Relaxed point defects in Rb2Hg2PdI8 (C2/m)

Each is one defect in a periodic cell, named by the atoms that it adds and removes. Nearby atoms may have rearranged, and its site needn't be the most stable one. Unless it was free, the lattice is the bulk crystal's, which may come from another functional.

One interstitial B atom (BHg8I32Pd4Rb8, charge +2, atomic moments summing to 0.8 μB), relaxed in HSE06:
53
Lattice="-3.4976 7.6956 10.2591 3.4976 7.6956 -10.2591 -9.1869 0 -10.4698" pbc="T T T"
Hg -5.249 7.665 -16.835
I -3.006 7.774 -15.466
I -7.219 7.696 -13.32
Rb -7.295 3.764 -12.323
Rb -7.297 11.685 -12.323
Rb -1.054 7.712 -12.101
I -4.163 5.692 -11.708
I -4.211 9.685 -11.666
Pd -8.605 7.761 -10.81
Pd -2.901 3.847 -10.346
Pd -2.926 11.515 -10.301
I -7.735 5.842 -9.167
I -7.947 1.847 -9.127
I -7.722 9.656 -9.089
I -7.935 13.61 -9.089
I -1.566 5.68 -9.028
I -1.611 9.671 -8.99
Rb -4.569 7.679 -8.472
I -5.056 3.888 -7.221
I -5.056 11.661 -7.205
I 1.345 7.671 -7.069
Hg -8.617 7.665 -6.875
Hg -2.566 3.943 -6.363
Hg -2.628 11.748 -6.161
I -9.019 3.808 -5.334
I -9.038 11.655 -5.324
I -6.543 7.819 -5.209
I -0.23 3.941 -5.101
I -2.753 7.602 -5.058
I -0.246 11.383 -5.033
Hg -0.188 7.704 -4.452
Hg -6.691 11.528 -4.105
Hg -6.751 3.72 -3.955
I -10.498 7.709 -3.99
I -4.219 3.735 -3.168
I -4.227 11.471 -3.129
Rb -4.826 7.67 -1.909
I -1.233 1.828 -1.477
I -7.714 5.664 -1.394
I -7.741 9.721 -1.409
I -1.248 13.532 -1.398
I -1.647 9.439 -0.973
I -1.783 5.837 -0.915
B -1.339 7.627 0.251
I -5.124 5.634 1.322
I -5.115 9.707 1.282
Rb -8.208 7.749 1.705
Rb -1.911 11.761 1.929
Rb -1.964 3.555 1.967
I -1.999 7.682 2.374
I -6.264 7.503 5.041
Hg -3.964 7.658 6.358
Pd -3.501 7.708 10.222

One interstitial B atom (BHg8I32Pd4Rb8, charge +1), relaxed in HSE06:
53
Lattice="-3.4976 7.6956 10.2591 3.4976 7.6956 -10.2591 -9.1869 0 -10.4698" pbc="T T T"
Hg -5.365 7.768 -16.569
I -2.919 7.543 -15.624
I -7.08 7.69 -13.538
Rb -7.382 11.504 -12.395
Rb -7.333 4.004 -12.194
Rb -1.142 7.964 -12.07
I -4.025 5.72 -11.788
I -4.246 9.728 -11.61
I -7.891 1.737 -9.318
I -8.001 13.495 -9.332
I -7.917 9.533 -9.212
I -1.514 5.639 -8.999
I -7.988 5.855 -9.03
B -2.764 11.286 -8.934
Rb -4.792 7.575 -8.634
I -1.574 9.501 -8.464
I -4.584 11.492 -7.761
I -5.106 3.877 -7.18
I 1.402 7.633 -7.141
Hg -2.586 4.207 -6.476
Hg -8.884 7.882 -6.541
I -8.955 3.488 -5.504
I -6.502 8.028 -5.378
I -9.108 11.628 -5.402
I -0.239 3.867 -5.179
I -2.733 7.341 -5.148
I -0.156 11.205 -5.124
Hg -1.862 13.047 -4.202
Hg -6.844 11.354 -4.051
Hg -0.41 7.72 -3.915
Hg -6.963 3.926 -3.785
I -10.64 7.728 -3.392
I -4.228 11.304 -3.443
I -4.359 3.885 -3.046
I -7.937 6.036 -1.982
Rb -4.582 7.608 -1.9
I -7.632 9.777 -1.508
I -1.375 1.873 -1.431
I -1.365 9.454 -1.385
I -1.579 13.508 -1.323
I -1.384 5.788 -1.25
Pd -6.1 4.01 -0.591
Pd -6.344 11.55 -0.125
Pd -0.071 7.656 0.022
I -5.155 9.649 1.246
I -4.98 5.526 1.304
Rb -8.277 7.532 1.49
Rb -1.855 11.415 1.739
Rb -1.783 3.73 1.812
I -2.212 7.776 3.062
I -6.159 7.795 5.022
Hg -3.679 8.777 6.023
Pd -3.553 7.662 10.064

One interstitial B atom (BHg8I32Pd4Rb8, charge +3), relaxed in HSE06:
53
Lattice="-3.4976 7.6956 10.2591 3.4976 7.6956 -10.2591 -9.1869 0 -10.4698" pbc="T T T"
B -5.618 7.692 -18.995
I -3.013 7.196 -15.585
Hg -4.844 8.894 -14.574
I -7.196 7.592 -13.513
Rb -7.378 3.791 -12.365
Rb -7.461 11.458 -12.402
Rb -1.151 7.698 -12.321
I -4.195 5.552 -11.734
I -4.307 9.573 -11.685
I -7.934 5.811 -9.17
I -1.569 5.674 -9.115
I -7.866 9.496 -9.118
I -1.568 9.695 -9.105
I -7.778 1.723 -9.035
I -7.961 13.523 -8.98
Rb -4.669 7.558 -8.579
I 1.849 7.794 -7.312
I -4.999 11.432 -7.266
I -5.087 3.935 -7.212
Hg -2.474 3.925 -6.603
Hg -8.755 8.166 -6.559
Hg -2.443 11.383 -6.557
I -8.853 3.741 -5.357
I -2.602 8.002 -5.372
I -8.941 11.154 -5.305
I -0.199 4.176 -5.168
I -6.476 7.597 -5.247
I -0.154 11.772 -5.242
Hg -6.387 4.731 -4.36
Hg -0.568 7.01 -3.972
Hg -6.682 11.715 -3.956
I -4.13 3.815 -3.204
I -4.142 11.549 -3.177
I -10.758 7.499 -3.059
Rb -4.532 7.922 -1.938
I -7.674 5.579 -1.624
I -1.345 5.913 -1.372
I -1.369 1.773 -1.327
I -1.297 9.601 -1.292
I -7.795 9.577 -1.241
I -1.503 13.627 -1.249
Pd -12.479 7.652 -0.543
Pd -6.327 3.769 -0.308
Pd -6.42 11.459 -0.053
Pd -0.015 7.703 -0.019
I -4.98 5.612 0.957
I -5.144 9.683 1.395
Rb -1.898 3.921 1.78
Rb -7.977 7.441 1.766
Rb -1.961 11.409 1.799
I -2.109 7.74 3.153
I -6.179 7.763 5.04
Hg -3.678 7.311 5.75

One interstitial B atom (BHg8I32Pd4Rb8, atomic moments summing to 0.7 μB), relaxed in HSE06:
53
Lattice="-3.4976 7.6956 10.2591 3.4976 7.6956 -10.2591 -9.1869 0 -10.4698" pbc="T T T"
Hg -5.321 7.724 -16.712
I -2.972 7.83 -15.527
I -7.133 7.675 -13.356
Rb -7.34 3.896 -12.297
Rb -7.351 11.562 -12.206
Rb -1.125 7.657 -12.095
I -4.247 9.654 -11.689
I -4.217 5.738 -11.638
Pd -8.46 7.908 -10.709
Pd -2.944 3.893 -10.304
Pd -2.982 11.51 -10.331
I -7.983 1.87 -9.151
I -7.84 5.783 -9.213
I -7.953 13.641 -9.097
I -1.531 5.681 -8.993
I -1.618 9.688 -9.033
I -7.607 9.902 -8.85
Rb -4.668 7.683 -8.481
I -5.075 4.022 -7.213
I 1.343 7.701 -7.097
I -4.919 11.631 -7.144
Hg -8.633 7.775 -6.857
Hg -2.587 3.937 -6.333
Hg -2.702 11.911 -5.69
I -9.088 3.722 -5.313
I -9 11.818 -5.238
I -0.221 3.879 -5.126
I -2.707 7.667 -5.037
I -6.277 7.987 -5.005
I -0.153 11.474 -5.008
Hg -6.575 10.833 -4.518
Hg -0.176 7.684 -4.337
Hg -6.793 3.575 -3.993
I -10.522 7.716 -4.038
I -4.264 3.622 -3.2
I -4.337 11.545 -3.041
Rb -4.761 7.728 -1.754
I -1.289 1.823 -1.475
I -7.747 5.654 -1.464
I -7.786 9.768 -1.369
I -1.297 13.516 -1.354
I -1.782 5.713 -1.231
I -1.438 9.41 -1.201
Pd -0.035 0.023 -0.025
B -1.176 7.467 -0.034
I -5.21 5.634 1.263
I -5.183 9.747 1.318
Rb -8.24 7.728 1.652
Rb -1.966 3.75 1.901
Rb -1.809 11.518 1.94
I -2.134 7.604 1.956
I -6.254 7.474 5.05
Hg -3.991 7.659 6.501

One interstitial B atom (BHg8I32Pd4Rb8, charge -1), loosely relaxed in HSE06:
53
Lattice="-3.4976 7.6956 10.2591 3.4976 7.6956 -10.2591 -9.1869 0 -10.4698" pbc="T T T"
Hg -5.473 8.271 -15.812
I -2.951 7.292 -15.576
I -7.21 7.534 -13.523
Rb -7.402 3.838 -12.273
Rb -1.04 7.728 -12.313
Rb -7.329 11.663 -12.054
I -4.11 5.601 -11.857
I -4.372 9.401 -11.771
Pd -3.401 10.666 -9.502
I -8.054 1.944 -9.248
I -1.5 5.676 -9.176
I -1.076 9.553 -9.191
I -8.055 13.7 -9.201
I -7.863 5.852 -9.123
I -7.856 9.528 -9.149
Rb -4.606 7.47 -8.543
B -2.916 11.839 -7.985
I -5.169 11.988 -8
I -5.008 3.808 -7.355
I 1.605 7.732 -7.082
Hg -8.87 7.971 -6.453
Hg -2.603 3.65 -6.274
Hg -2.024 11.32 -6.125
I -8.573 3.456 -5.37
I -9.074 11.412 -5.405
I -0.165 3.944 -5.258
I -2.747 7.703 -5.279
I -6.471 7.807 -5.348
Hg -0.139 7.922 -4.766
I 0.283 11.077 -4.684
Hg -6.708 11.759 -4.233
I -4.156 11.549 -3.527
I -10.562 7.655 -3.39
I -4.111 3.893 -3.279
Hg -6.814 3.804 -3.17
Rb -4.495 7.651 -1.952
I -7.796 5.959 -1.7
I -7.604 9.695 -1.555
I -1.358 1.912 -1.531
I -1.381 13.611 -1.467
I -1.342 9.5 -1.298
I -1.395 5.857 -1.203
Pd -6.306 11.512 -0.206
Pd -0.132 0.091 -0.117
Pd -0.016 7.687 0.033
I -5.036 9.707 1.183
I -5.283 5.912 1.51
Rb -8.387 7.951 1.563
Rb -1.831 11.569 1.665
Rb -1.831 4.032 1.957
I -2.153 7.77 3.077
I -6.184 7.927 4.959
Hg -3.868 8.031 6.27

One interstitial Al atom (AlHg8I32Pd4Rb8, charge +3), loosely relaxed in r2SCAN+rVV10:
53
Lattice="-3.4976 7.6956 10.2591 3.4976 7.6956 -10.2591 -9.1869 0 -10.4698" pbc="T T T"
Hg -5.451 7.332 -16.642
I -3.051 8.001 -15.599
I -6.973 7.747 -13.622
Rb -7.357 4.063 -12.323
Rb -1.166 7.673 -12.304
Rb -7.331 11.526 -12.258
I -4.197 5.725 -11.691
I -4.185 9.775 -11.737
I -7.748 1.83 -9.416
I -7.902 9.604 -9.217
I -7.902 13.586 -9.174
I -1.488 9.541 -9.117
I -1.559 5.618 -9.025
I -8.053 5.938 -8.986
Rb -4.809 7.685 -8.687
Al -2.282 11.5 -7.645
I -5.034 3.92 -7.402
I 1.301 7.602 -7.241
I -4.721 11.599 -7.179
Hg -2.666 4.506 -6.202
Hg -9.027 7.069 -6.115
I -0.697 11.293 -5.578
I -8.931 11.906 -5.509
I -9.1 4.022 -5.382
I -2.631 7.464 -5.3
I -6.509 7.895 -5.299
I -0.19 3.892 -5.164
Hg -6.517 3.375 -4.742
Hg -6.975 10.607 -4.14
Hg -2.274 13.098 -3.924
Hg -0.405 7.527 -3.723
I -4.268 3.742 -3.272
I -10.555 7.568 -3.333
I -4.445 11.463 -3.053
Rb -4.536 7.718 -2.029
I -1.274 1.756 -1.619
I -1.294 9.538 -1.504
I -7.758 9.713 -1.491
I -7.621 5.692 -1.437
I -1.41 5.829 -1.289
I -1.39 13.42 -1.234
Pd -12.61 7.681 -0.421
Pd -6.229 3.841 -0.223
Pd -6.383 11.515 -0.148
Pd -0.091 7.738 0.021
I -4.834 5.708 1.166
I -5.098 9.607 1.178
Rb -1.602 3.564 1.717
Rb -8.204 7.658 1.655
Rb -1.863 11.401 1.825
I -2.184 7.837 3.103
I -6.114 7.774 4.902
Hg -3.504 8.693 5.768

One interstitial Al atom (AlHg8I32Pd4Rb8, charge +1), relaxed in r2SCAN+rVV10:
53
Lattice="-3.4976 7.6956 10.2591 3.4976 7.6956 -10.2591 -9.1869 0 -10.4698" pbc="T T T"
Hg -5.454 7.314 -16.374
I -3.013 7.917 -15.412
I -7.09 7.675 -13.423
Rb -7.514 3.887 -12.181
Rb -1.102 7.52 -12.179
Rb -7.48 11.643 -12.169
I -4.234 5.728 -11.696
I -4.337 9.663 -11.569
Pd -2.926 3.885 -10.344
Pd 3.351 7.787 -10.141
I -7.958 1.951 -9.08
I -7.918 9.629 -9.098
I -7.94 13.665 -9.052
I -1.606 5.697 -9.002
I -7.97 5.962 -8.984
I -1.378 9.458 -8.636
Rb -4.761 7.64 -8.496
I -4.705 11.645 -8.006
I -5.086 3.927 -7.15
I 1.348 7.65 -7.042
Hg -2.314 11.552 -6.618
Hg -8.906 7.843 -6.462
Hg -2.533 3.855 -6.363
I -9.081 11.788 -5.339
I -9.186 3.865 -5.192
I -2.747 7.587 -5.179
I -6.557 7.961 -5.208
I -0.212 3.906 -5.08
I -0.233 11.869 -4.97
Hg -6.696 3.455 -4.32
Hg -0.343 7.587 -4.022
Hg -6.842 11.429 -3.89
I -4.188 11.528 -3.586
I -10.664 7.855 -3.166
I -4.338 3.946 -3.061
Rb -4.52 7.857 -1.918
I -7.772 5.871 -1.469
I -7.723 9.762 -1.484
I -1.337 9.587 -1.377
I -1.4 13.614 -1.258
I -1.565 1.928 -1.169
I -1.411 5.906 -1.232
Pd -4.422 3.154 -0.564
Al -6.587 4.01 -0.106
Pd -0.065 7.775 0.05
I -4.89 5.812 1.207
I -5.133 9.75 1.293
Rb -8.263 7.842 1.713
Rb -1.889 11.558 1.785
Rb -1.781 3.905 2.007
I -2.245 7.842 3.164
I -6.281 7.855 5.066
Hg -3.878 7.757 6.191

One interstitial Al atom (AlHg8I32Pd4Rb8, charge -1), loosely relaxed in r2SCAN+rVV10:
53
Lattice="-3.4976 7.6956 10.2591 3.4976 7.6956 -10.2591 -9.1869 0 -10.4698" pbc="T T T"
Al -5.8 7.603 -18.59
Hg -5.538 8.747 -16.318
I -2.596 8.026 -15.318
I -6.975 7.847 -13.561
Rb -7.516 3.944 -12.473
Rb -7.32 11.663 -12.191
Rb -0.993 7.468 -12.127
I -4.247 5.59 -11.829
I -4.072 9.71 -11.793
Pd -9.144 7.765 -10.572
I -7.703 2.007 -9.4
I -7.827 5.916 -9.251
I -7.8 9.577 -9.21
I -1.339 9.616 -9.187
I -1.64 5.53 -9.139
Rb -4.591 7.731 -8.672
I -7.733 13.305 -8.271
I -4.991 3.965 -7.353
I 0.937 7.08 -7.333
I -4.739 11.35 -7.205
Hg -8.819 7.681 -6.412
Hg -2.241 11.868 -6.357
Hg -2.768 4.383 -5.813
I -0.199 3.802 -5.274
I -8.885 4.182 -5.27
I -2.683 7.647 -5.274
I -6.404 7.753 -5.297
I -9.106 11.128 -5.276
I 0.097 11.086 -5.204
Hg -6.43 3.069 -4.667
Hg -0.153 7.988 -4.376
Hg -6.734 11.193 -4.019
I -4.425 4.401 -3.29
I -10.446 7.505 -3.267
I -4.213 11.424 -3.154
I -1.687 2.168 -2.001
Rb -4.562 7.826 -1.886
I -7.832 9.589 -1.475
I -1.266 9.601 -1.467
I -1.34 5.953 -1.409
I -7.667 5.686 -1.28
I -1.304 13.615 -0.937
Pd -6.231 3.797 -0.146
Pd -6.518 11.425 -0.129
Pd -0.433 0.618 -0.043
I -4.88 5.605 1.212
I -5.169 9.592 1.221
Rb -1.691 3.842 1.728
Rb -8.127 7.612 1.784
Rb -1.907 11.211 1.788
I -2.101 7.601 3.092
I -5.786 7.073 4.962
Hg -3.936 7.656 6.911

One interstitial Al atom (AlHg8I32Pd4Rb8, atomic moments summing to 0.8 μB), loosely relaxed in r2SCAN+rVV10:
53
Lattice="-3.4976 7.6956 10.2591 3.4976 7.6956 -10.2591 -9.1869 0 -10.4698" pbc="T T T"
Hg -5.422 7.832 -16.566
I -2.967 7.735 -15.552
I -7.004 7.749 -13.436
Rb -7.404 3.829 -12.272
Rb -1.021 7.663 -12.329
Rb -7.271 11.558 -11.992
I -4.131 5.632 -11.828
I -4.218 9.599 -11.771
Pd 3.344 7.78 -10.234
I -7.923 1.905 -9.151
I -1.344 9.482 -9.194
I -1.548 5.677 -9.083
I -7.961 5.827 -9.132
I -8.013 9.467 -9.084
I -8.102 13.664 -9.042
Rb -4.79 7.595 -8.691
Al -2.912 11.427 -8.261
I -5.406 11.686 -7.799
I -4.98 3.837 -7.265
I 1.273 7.864 -7.023
Hg -2.404 3.75 -6.519
Hg -8.94 7.769 -6.169
Hg -2.286 11.15 -5.882
I -9.058 11.486 -5.365
I -2.629 7.729 -5.257
I -6.417 7.795 -5.297
I -8.968 3.9 -5.235
I -0.134 3.966 -5.147
I 0.216 11.882 -4.659
Hg -6.501 3.839 -4.324
Hg -6.675 11.417 -4.182
Hg -0.332 7.658 -3.857
I -4.159 11.525 -3.297
I -10.557 7.716 -3.205
I -4.202 3.801 -2.996
Rb -4.533 7.676 -1.979
I -7.648 5.754 -1.484
I -7.659 9.698 -1.544
I -1.409 1.901 -1.395
I -1.403 5.831 -1.37
I -1.405 9.549 -1.345
I -1.436 13.595 -1.295
Pd -6.05 3.81 -0.41
Pd -6.335 11.514 -0.185
Pd -0.13 7.671 0.023
I -5.07 9.674 1.234
I -4.906 5.796 1.326
Rb -8.289 7.736 1.593
Rb -1.882 11.535 1.782
Rb -1.794 3.832 1.938
I -2.155 7.699 3.14
I -6.173 7.728 4.986
Hg -3.797 7.187 6.17

One interstitial Al atom (AlHg8I32Pd4Rb8, charge +2, atomic moments summing to 0.7 μB), relaxed in r2SCAN+rVV10:
53
Lattice="-3.4976 7.6956 10.2591 3.4976 7.6956 -10.2591 -9.1869 0 -10.4698" pbc="T T T"
Hg -5.455 7.95 -16.594
I -3.008 7.875 -15.536
I -6.927 7.674 -13.49
Rb -1.034 7.648 -12.375
Rb -7.424 3.796 -12.303
Rb -7.375 11.608 -12.167
I -4.12 5.655 -11.848
I -4.205 9.735 -11.635
I -7.911 1.886 -9.172
I -1.525 5.7 -9.115
I -7.942 5.85 -9.133
I -7.91 9.516 -9.141
I -1.397 9.584 -9.144
I -8.053 13.616 -9.037
Rb -4.784 7.519 -8.66
Al -2.882 11.451 -8.035
I -5.328 11.814 -7.557
I -4.972 3.864 -7.335
I 1.263 7.817 -7.093
Hg -2.423 3.746 -6.505
Hg -8.869 7.794 -6.404
Hg -2.498 10.886 -5.551
I -9.076 11.467 -5.396
I -8.993 3.838 -5.296
I -6.443 7.765 -5.292
I -2.561 7.753 -5.264
I -0.167 3.958 -5.132
I 0.125 11.802 -4.996
Hg -6.457 3.763 -4.53
Hg -6.795 11.349 -4.048
Hg -0.328 7.684 -3.711
I -10.527 7.643 -3.243
I -4.225 11.449 -3.203
I -4.223 3.828 -3.079
Rb -4.52 7.697 -2.008
I -7.647 9.655 -1.496
I -7.644 5.686 -1.411
I -1.336 9.556 -1.39
I -1.439 1.862 -1.331
I -1.38 5.84 -1.338
I -1.369 13.56 -1.338
Pd -6.16 3.844 -0.271
Pd -6.331 11.533 -0.188
Pd -0.076 0.045 -0.013
Pd -0.069 7.697 0.008
I -5.055 9.689 1.217
I -4.946 5.729 1.323
Rb -8.296 7.825 1.66
Rb -1.87 11.552 1.799
Rb -1.723 3.846 1.89
I -2.166 7.798 3.114
I -6.154 7.671 4.965
Hg -3.788 7.311 6.178

One interstitial Al atom (AlHg8I32Pd4Rb8, charge +3), relaxed in HSE06:
53
Lattice="-3.4976 7.6956 10.2591 3.4976 7.6956 -10.2591 -9.1869 0 -10.4698" pbc="T T T"
Hg -5.438 7.378 -16.67
I -3.07 8.04 -15.609
I -6.987 7.732 -13.635
Rb -7.332 4.093 -12.328
Rb -1.189 7.688 -12.301
Rb -7.312 11.537 -12.237
I -4.17 5.722 -11.655
I -4.171 9.787 -11.733
I -7.748 1.827 -9.488
I -7.936 9.578 -9.208
I -7.947 13.611 -9.197
I -1.519 9.552 -9.087
I -1.573 5.606 -8.998
I -8.06 5.934 -8.966
Rb -4.867 7.678 -8.709
Al -2.27 11.489 -7.582
I -5.025 3.926 -7.385
I 1.319 7.59 -7.237
I -4.709 11.616 -7.172
Hg -2.633 4.468 -6.24
Hg -9.031 7.103 -6.148
I -0.7 11.279 -5.533
I -8.947 11.902 -5.508
I -9.094 4.101 -5.35
I -2.594 7.397 -5.289
I -6.542 7.959 -5.319
I -0.179 3.824 -5.195
Hg -6.537 3.437 -4.742
Hg -6.993 10.652 -4.146
Hg -2.309 13.071 -3.911
Hg -0.412 7.553 -3.694
I -10.544 7.627 -3.351
I -4.274 3.72 -3.313
I -4.448 11.447 -3.086
Rb -4.512 7.689 -2.048
I -1.289 1.76 -1.625
I -1.293 9.497 -1.477
I -7.695 9.729 -1.506
I -7.583 5.683 -1.425
I -1.369 5.807 -1.276
I -1.387 13.416 -1.254
Pd -6.244 3.834 -0.205
Pd -6.375 11.522 -0.131
Pd -0.083 7.712 0.026
I -4.859 5.669 1.198
I -5.099 9.622 1.168
Rb -8.234 7.687 1.645
Rb -1.594 3.533 1.706
Rb -1.865 11.378 1.799
I -2.197 7.782 3.11
I -6.057 7.727 4.917
Hg -3.492 8.712 5.784
Pd -3.445 7.693 10.029

One interstitial Al atom (AlHg8I32Pd4Rb8, charge +2, atomic moments summing to 0.7 μB), relaxed in HSE06:
53
Lattice="-3.4976 7.6956 10.2591 3.4976 7.6956 -10.2591 -9.1869 0 -10.4698" pbc="T T T"
Hg -5.464 7.774 -16.545
I -3.041 7.819 -15.541
I -6.919 7.662 -13.428
Rb -7.175 3.938 -12.253
Rb -0.946 7.776 -12.159
Rb -7.254 11.507 -12.093
I -4.019 5.736 -11.899
I -4.118 9.726 -11.545
Pd -2.808 3.937 -10.458
Pd -2.926 11.547 -10.143
I -7.912 1.887 -9.254
I -1.591 5.808 -9.078
I -7.954 13.606 -9.102
I -1.695 9.692 -8.752
Rb -4.906 7.534 -8.725
I -8.236 9.491 -8.701
I -8.313 5.859 -8.622
I -5.074 11.69 -7.351
I -5.054 3.93 -7.275
I 1.301 7.786 -7.115
Hg -2.477 3.963 -6.605
Hg -8.618 7.486 -6.246
Hg -2.985 10.512 -6.061
I -0.363 11.851 -5.368
I -9.055 11.683 -5.326
I -9.034 3.683 -5.223
I -0.245 4.129 -5.15
I -6.085 8.025 -5.234
I -2.549 7.757 -5.143
Hg -6.623 11.355 -4.323
Hg -6.606 3.674 -4.18
Hg -0.176 7.431 -3.936
I -9.9 7.599 -3.736
I -4.123 11.435 -3.315
I -4.165 3.764 -3.189
Rb -4.465 7.753 -1.888
I -1.06 1.809 -1.676
I -7.555 9.78 -1.542
I -1.209 13.521 -1.455
I -7.554 5.655 -1.384
I -1.228 5.849 -1.288
I -1.21 9.519 -1.273
Pd -12.624 7.704 -0.341
Pd -0.148 7.682 0.249
I -4.959 5.756 1.235
I -5.09 9.821 1.23
Rb -8.321 7.818 1.508
Rb -1.909 3.518 1.586
Rb -1.931 11.751 1.768
I -2.435 7.812 3.001
Al -4.399 6.413 3.772
I -6.44 7.583 4.67
Hg -3.618 7.57 6.449

One interstitial Al atom (AlHg8I32Pd4Rb8, charge +1), relaxed in HSE06:
53
Lattice="-3.4976 7.6956 10.2591 3.4976 7.6956 -10.2591 -9.1869 0 -10.4698" pbc="T T T"
Hg -5.443 7.354 -16.408
I -3.025 7.908 -15.421
I -7.102 7.673 -13.436
Rb -7.505 3.884 -12.167
Rb -1.088 7.492 -12.175
Rb -7.473 11.66 -12.16
I -4.215 5.706 -11.706
I -4.33 9.669 -11.541
Pd -2.929 3.871 -10.352
Pd 3.332 7.809 -10.14
I -7.977 1.952 -9.096
I -7.942 9.623 -9.092
I -7.967 13.683 -9.067
I -1.654 5.675 -8.981
I -7.976 5.961 -9.005
I -1.392 9.463 -8.63
Rb -4.779 7.628 -8.511
I -4.676 11.655 -8.034
I -5.077 3.906 -7.095
I 1.351 7.633 -7.029
Hg -2.311 11.562 -6.647
Hg -8.893 7.847 -6.493
Hg -2.507 3.868 -6.403
I -9.093 11.786 -5.316
I -9.177 3.842 -5.169
I -2.734 7.602 -5.158
I -6.565 7.948 -5.23
I -0.212 3.89 -5.097
I -0.263 11.856 -4.982
Hg -6.715 3.484 -4.278
Hg -0.358 7.58 -3.986
Hg -6.842 11.452 -3.92
I -4.202 11.555 -3.64
I -10.67 7.87 -3.181
I -4.366 3.934 -3.044
Rb -4.496 7.858 -1.898
I -7.682 9.76 -1.513
I -7.745 5.849 -1.448
I -1.329 9.583 -1.355
I -1.398 13.643 -1.257
I -1.378 5.92 -1.241
I -1.594 1.948 -1.143
Pd -4.389 3.113 -0.564
Al -6.544 3.99 -0.095
Pd -0.06 7.776 0.052
I -4.879 5.803 1.198
I -5.16 9.746 1.288
Rb -8.3 7.859 1.705
Rb -1.9 11.572 1.776
Rb -1.77 3.905 2.024
I -2.229 7.827 3.176
I -6.263 7.857 5.079
Hg -3.883 7.76 6.212

One interstitial Al atom (AlHg8I32Pd4Rb8, atomic moments summing to 0.8 μB), relaxed in HSE06:
53
Lattice="-3.4976 7.6956 10.2591 3.4976 7.6956 -10.2591 -9.1869 0 -10.4698" pbc="T T T"
Hg -5.412 7.823 -16.6
I -2.967 7.732 -15.595
I -7.03 7.692 -13.463
Rb -1.039 7.68 -12.35
Rb -7.419 3.83 -12.245
Rb -7.224 11.587 -11.963
I -4.102 5.624 -11.841
I -4.193 9.606 -11.786
Pd 3.34 7.786 -10.224
I -7.941 1.896 -9.154
I -1.378 9.485 -9.166
I -1.574 5.66 -9.081
I -7.981 5.829 -9.127
I -8.024 9.471 -9.103
I -8.134 13.655 -9.043
Rb -4.805 7.589 -8.74
Al -2.898 11.441 -8.218
I -5.383 11.632 -7.88
I -4.977 3.843 -7.225
I 1.289 7.893 -7.015
Hg -2.416 3.777 -6.507
Hg -8.951 7.776 -6.183
Hg -2.256 11.201 -5.826
I -9.041 11.494 -5.357
I -8.923 3.888 -5.258
I -6.444 7.795 -5.324
I -0.139 3.957 -5.171
I -2.629 7.726 -5.233
I 0.237 11.864 -4.627
Hg -6.504 3.823 -4.264
Hg -6.69 11.436 -4.156
Hg -0.36 7.611 -3.829
I -4.167 11.51 -3.332
I -10.57 7.773 -3.233
I -4.183 3.808 -3.017
Rb -4.537 7.677 -1.981
I -7.629 5.759 -1.498
I -7.629 9.694 -1.54
I -1.405 1.907 -1.361
I -1.397 5.837 -1.34
I -1.369 9.533 -1.34
I -1.436 13.627 -1.289
Pd -6.072 3.809 -0.393
Pd -6.341 11.513 -0.183
Pd -0.12 7.669 0.026
I -5.099 9.686 1.237
I -4.917 5.79 1.303
Rb -8.313 7.721 1.561
Rb -1.892 11.519 1.768
Rb -1.792 3.843 1.924
I -2.157 7.713 3.161
I -6.135 7.719 4.99
Hg -3.791 7.161 6.185

One interstitial Al atom (AlHg8I32Pd4Rb8, charge -1), relaxed in HSE06:
53
Lattice="-3.4976 7.6956 10.2591 3.4976 7.6956 -10.2591 -9.1869 0 -10.4698" pbc="T T T"
Al -5.811 7.587 -18.589
Hg -5.519 8.777 -16.343
I -2.565 8.047 -15.31
I -6.988 7.842 -13.63
Rb -7.498 3.932 -12.463
Rb -7.298 11.696 -12.163
Rb -0.985 7.461 -12.144
I -4.234 5.592 -11.821
I -4.063 9.72 -11.773
Pd -9.148 7.771 -10.565
I -7.725 2.003 -9.403
I -7.831 5.937 -9.245
I -7.817 9.578 -9.212
I -1.342 9.616 -9.202
I -1.675 5.523 -9.147
Rb -4.588 7.754 -8.708
I -7.733 13.3 -8.238
I 0.923 7.077 -7.382
I -4.973 3.977 -7.336
I -4.727 11.361 -7.206
Hg -8.816 7.69 -6.421
Hg -2.247 11.859 -6.362
Hg -2.753 4.352 -5.832
I -0.196 3.821 -5.295
I -2.65 7.612 -5.278
I -6.4 7.753 -5.344
I -9.089 11.144 -5.254
I 0.09 11.106 -5.251
I -8.883 4.143 -5.215
Hg -6.411 3.088 -4.622
Hg -0.164 7.977 -4.384
Hg -6.749 11.199 -3.994
I -4.391 4.401 -3.298
I -10.457 7.479 -3.271
I -4.237 11.425 -3.163
I -1.659 2.156 -2.041
Rb -4.561 7.82 -1.851
I -7.831 9.589 -1.481
I -1.247 9.6 -1.464
I -1.342 5.962 -1.372
I -7.666 5.671 -1.244
I -1.305 13.625 -0.903
Pd -6.514 11.419 -0.155
Pd -6.232 3.792 -0.131
Pd -0.45 0.629 -0.038
I -4.904 5.587 1.234
I -5.196 9.609 1.224
Rb -1.702 3.871 1.676
Rb -8.14 7.607 1.787
Rb -1.945 11.215 1.777
I -2.091 7.595 3.108
I -5.803 7.04 4.996
Hg -3.937 7.632 6.926
